Relaxed structures: Pnma ScAlO3(100) on F-43m AlAs(110)

2 cells of ScAlO3(100) on 3 of AlAs(110), with [010] along [1-1-2]; the film is strained by −0.4% and −3.4% in the plane and +1.5% along its normal. The learned potential PET-MAD placed the film on the substrate, for up to three pairs of terminations. DFT then relaxed up to 6 Å on each side of the interface, with the rest of the substrate held and the rest of the film rigid, and the same atoms of each slab alone.

The interface (55 Al, 27 As, 84 O and 28 Sc atoms), relaxed in r2SCAN+rVV10:
194
Lattice="4.0073 5.6672 0 -8.0146 5.6672 0 0 0 50.4" pbc="T T F"
As -2.008 4.08 7.493
As 2 4.08 7.493
As -2.008 9.747 7.493
Al -4.011 5.238 8.172
Al -0.003 5.238 8.172
Al -4.011 10.905 8.172
Al -2.003 2.849 9.615
Al 2.004 2.848 9.615
Al -2.003 8.516 9.615
As -0.001 1.425 9.728
As -4.008 7.093 9.728
As -0.001 7.093 9.728
As -2.003 4.222 11.691
As 2.005 4.222 11.691
Al -4.006 5.652 11.731
Al 0.001 5.652 11.731
As -2.003 9.889 11.691
Al -4.006 11.32 11.731
As 0 1.417 13.714
Al -2.004 2.834 13.714
Al 2.004 2.834 13.714
As -4.007 7.084 13.714
As 0 7.084 13.714
Al -2.004 8.501 13.714
Al 0 0 15.717
As -6.011 4.25 15.717
As -2.004 4.25 15.717
As 2.004 4.25 15.717
Al -4.007 5.667 15.717
Al 0 5.667 15.717
As 0 1.417 17.721
Al -2.004 2.834 17.721
Al 2.004 2.834 17.721
As -4.007 7.084 17.721
As 0 7.084 17.721
Al -2.004 8.501 17.721
As -6.041 4.272 19.63
As 2.016 4.245 19.725
Al -4.001 5.608 19.678
Al 0.076 5.7 19.74
Al -0.025 0.057 19.817
As -1.936 4.272 19.777
Al -1.987 8.358 21.463
As -4.042 7.06 21.609
As 0.163 7.164 21.734
Al -6.02 8.416 21.656
Al -1.956 3.069 21.941
As -0.048 1.421 21.972
As -1.922 9.599 23.396
Al -4.333 5.581 23.516
As 2.141 3.952 23.742
Al 0.405 5.733 23.696
Al -3.819 10.996 23.799
As -2.018 4.837 23.93
O -4.925 5.875 25.293
O 1.019 6.106 25.356
O -0.889 2.64 25.586
O -7.672 5.664 25.76
O -2.748 8.751 25.818
Sc 0.732 3.822 26.062
Sc -3.192 6.819 26.091
O -3.639 2.751 26.156
Al -2.139 3.792 26.315
Sc -5.093 3.978 26.494
Al -6.18 6.641 26.456
Al -4.128 9.571 26.547
Al -0.118 6.745 26.601
O -4.878 7.89 26.638
Sc -1.286 1.101 26.708
O -0.757 5.003 26.696
O 2.325 4.523 27.304
O -3.236 5.073 27.333
O 0.824 2.193 27.422
O -1.66 7.161 27.484
O -5.734 5.734 27.943
O -1.693 3.022 28.071
O 0.843 6.532 28.088
O -3.395 9.341 28.203
O -4.759 3.518 28.741
Sc -1.326 5.285 28.673
Sc -5.291 8.205 28.693
O -0.694 0.673 28.776
Al -0.212 2.428 29.04
Al -4.237 5.248 28.99
Al -2.213 8.124 29.021
Al 1.815 5.31 29.054
O 0.352 4.185 29.239
O -3.713 7.003 29.233
Sc -3.156 2.44 29.451
Sc -7.136 5.228 29.484
O 1.28 1.884 30.067
O 2.772 4.079 30.095
O -2.767 4.706 30.054
O -1.227 6.887 30.08
O -1.202 2.644 30.676
O -5.209 5.478 30.676
O 1.271 6.148 30.677
O -2.737 8.982 30.677
Sc 0.863 3.811 31.297
Sc -3.145 6.644 31.297
O -3.698 2.786 31.468
O -7.705 5.62 31.468
Al -2.218 3.862 31.696
Al -6.225 6.696 31.696
Al -0.213 6.696 31.697
Al -4.221 9.529 31.697
O -0.736 4.937 31.924
O -4.743 7.771 31.924
Sc -1.288 1.082 32.092
Sc -5.295 3.916 32.092
O 0.773 2.248 32.714
O 2.309 4.41 32.715
O -3.234 5.082 32.714
O -1.699 7.244 32.715
O -1.7 2.992 33.326
O -5.707 5.826 33.326
O 0.774 6.498 33.326
O -3.233 9.332 33.326
Sc -1.29 5.333 33.948
Sc -5.297 8.166 33.948
O -0.736 0.688 34.117
O -4.743 3.521 34.117
Al -0.214 2.446 34.344
Al -4.221 5.28 34.344
Al 1.789 5.28 34.344
Al -2.218 8.113 34.344
O 0.308 4.204 34.574
O -3.699 7.038 34.574
Sc -3.145 2.393 34.744
Sc -7.152 5.227 34.744
O 1.27 1.899 35.364
O 2.806 4.061 35.364
O -2.737 4.733 35.364
O -1.201 6.894 35.364
O -1.202 2.644 35.977
O -5.209 5.478 35.977
O 1.271 6.148 35.978
O -2.737 8.982 35.978
Sc 0.863 3.811 36.597
Sc -3.145 6.644 36.597
O -3.698 2.786 36.768
O -7.705 5.62 36.768
Al -2.218 3.862 36.997
Al -6.225 6.696 36.997
Al -0.213 6.696 36.997
Al -4.221 9.529 36.997
O -0.736 4.937 37.224
O -4.743 7.771 37.224
Sc -1.288 1.082 37.392
Sc -5.295 3.916 37.392
O 0.773 2.248 38.014
O 2.309 4.41 38.015
O -3.234 5.082 38.014
O -1.699 7.244 38.015
O -1.697 2.984 38.611
O -5.705 5.817 38.611
O 0.789 6.497 38.611
O -3.218 9.331 38.611
Sc -1.286 5.328 39.221
Sc -5.293 8.162 39.221
O -0.748 0.697 39.469
O -4.755 3.53 39.469
Al -0.213 2.471 39.652
Al -4.22 5.305 39.652
Al 1.765 5.269 39.652
Al -2.242 8.102 39.652
O 0.292 4.212 39.908
O -3.715 7.045 39.908
Sc -3.109 2.367 40.04
Sc -7.117 5.201 40.04
O 1.27 1.869 40.589
O 2.827 4.07 40.591
O -2.737 4.703 40.589
O -1.181 6.904 40.591
O -1.242 2.679 41.272
O -5.249 5.512 41.272
O 1.227 6.167 41.275
O -2.781 9 41.275
Sc 0.775 3.874 42.081
Sc -3.232 6.708 42.081
Al -2.252 4.021 42.185
Al -0.375 6.674 42.187
Al -6.259 6.854 42.185
Al -4.382 9.508 42.187
O -3.49 2.637 42.254
O -7.498 5.47 42.254
Sc -1.115 0.958 42.563
Sc -5.123 3.791 42.563
O -0.786 4.974 42.645
O -4.793 7.808 42.645
O 0.511 2.136 43.135
O 2.324 4.697 43.139
O -3.496 4.97 43.135
O -1.683 7.531 43.139

The strained slab of Pnma ScAlO3(100) alone (28 Al, 84 O and 28 Sc atoms), relaxed in r2SCAN+rVV10:
140
Lattice="4.0073 5.6672 0 -8.0146 5.6672 0 0 0 30.72" pbc="T T F"
O -0.714 2.853 6.574
O -4.721 5.687 6.574
O 1.475 5.948 6.574
O -2.533 8.782 6.575
O -3.422 2.839 7.056
Sc 0.915 4.023 7.129
O -7.43 5.673 7.056
Sc -3.093 6.857 7.129
O -0.727 5.183 7.447
O -4.735 8.018 7.445
Al -1.962 3.795 7.513
Al -5.97 6.629 7.513
Al 0.17 6.811 7.514
Al -3.838 9.645 7.514
Sc -0.98 1.112 7.619
Sc -4.986 3.946 7.619
O 1.034 2.301 8.43
O 2.577 4.484 8.43
O -2.973 5.135 8.429
O -1.43 7.317 8.43
O -1.474 3.112 9.11
O -5.481 5.946 9.11
O 0.976 6.578 9.111
O -3.032 9.411 9.111
Sc -1.099 5.446 9.658
Sc -5.106 8.28 9.658
O -0.497 0.77 9.792
O -4.504 3.604 9.792
Al 0.009 2.51 10.048
Al -3.998 5.344 10.048
Al 2.038 5.38 10.048
Al -1.969 8.214 10.048
O 0.545 4.284 10.23
O -3.463 7.118 10.23
Sc -2.925 2.488 10.486
Sc -6.933 5.321 10.486
O -2.513 4.829 11.088
O -0.989 6.986 11.09
O -6.52 7.662 11.089
O -4.997 9.819 11.09
O -0.977 2.734 11.691
O -4.984 5.567 11.691
O 1.496 6.237 11.692
O -2.511 9.071 11.692
Sc 1.088 3.9 12.311
Sc -2.919 6.734 12.311
O -3.472 2.876 12.482
O -7.48 5.709 12.482
Al -1.993 3.952 12.711
Al -6 6.785 12.711
Al 0.012 6.785 12.711
Al -3.995 9.619 12.711
O -0.511 5.027 12.938
O -4.518 7.86 12.938
Sc -1.063 1.171 13.106
Sc -5.07 4.005 13.106
O 0.999 2.338 13.728
O 2.534 4.499 13.729
O -3.009 5.171 13.728
O -1.473 7.333 13.729
O -1.475 3.082 14.341
O -5.482 5.915 14.341
O 1 6.588 14.34
O -3.008 9.421 14.34
Sc -1.065 5.423 14.963
Sc -5.072 8.256 14.963
O -0.511 0.777 15.132
O -4.518 3.611 15.132
Al 0.012 2.536 15.358
Al -3.996 5.369 15.358
Al 2.014 5.369 15.359
Al -1.993 8.203 15.359
O 0.534 4.294 15.588
O -3.474 7.128 15.588
Sc -2.92 2.483 15.758
Sc -6.927 5.316 15.758
O -2.512 4.822 16.378
O -0.976 6.984 16.378
O -6.519 7.656 16.378
O -4.984 9.818 16.378
O -0.977 2.734 16.991
O -4.984 5.567 16.991
O 1.496 6.237 16.992
O -2.511 9.071 16.992
Sc 1.088 3.9 17.612
Sc -2.919 6.734 17.612
O -3.472 2.876 17.782
O -7.48 5.709 17.782
Al -1.993 3.952 18.011
Al -6 6.785 18.011
Al 0.012 6.785 18.011
Al -3.995 9.619 18.011
O -0.511 5.027 18.239
O -4.518 7.86 18.239
Sc -1.063 1.171 18.406
Sc -5.07 4.005 18.406
O 0.999 2.338 19.029
O 2.534 4.499 19.029
O -3.009 5.171 19.029
O -1.473 7.333 19.029
O -1.472 3.073 19.625
O -5.479 5.907 19.625
O 1.014 6.586 19.625
O -2.993 9.42 19.625
Sc -1.06 5.418 20.236
Sc -5.068 8.252 20.236
O -0.523 0.786 20.483
O -4.53 3.62 20.483
Al 0.012 2.561 20.666
Al -3.995 5.394 20.666
Al 1.991 5.358 20.666
Al -2.017 8.192 20.666
O 0.518 4.301 20.923
O -3.49 7.135 20.923
Sc -2.884 2.457 21.054
Sc -6.891 5.29 21.054
O -2.512 4.792 21.603
O -0.955 6.993 21.605
O -6.519 7.626 21.603
O -4.963 9.827 21.605
O -1.016 2.768 22.287
O -5.024 5.602 22.287
O 1.452 6.256 22.29
O -2.555 9.09 22.29
Sc 1 3.964 23.095
Sc -3.007 6.797 23.095
Al -2.027 4.11 23.2
Al -0.149 6.763 23.202
Al -6.034 6.944 23.2
Al -4.157 9.597 23.202
O -3.265 2.726 23.268
O -7.272 5.56 23.268
Sc -0.89 1.047 23.578
Sc -4.897 3.881 23.578
O -0.56 5.064 23.659
O -4.568 7.897 23.659
O 0.736 2.226 24.149
O -3.271 5.059 24.149
O 2.55 4.787 24.153
O -1.458 7.62 24.153
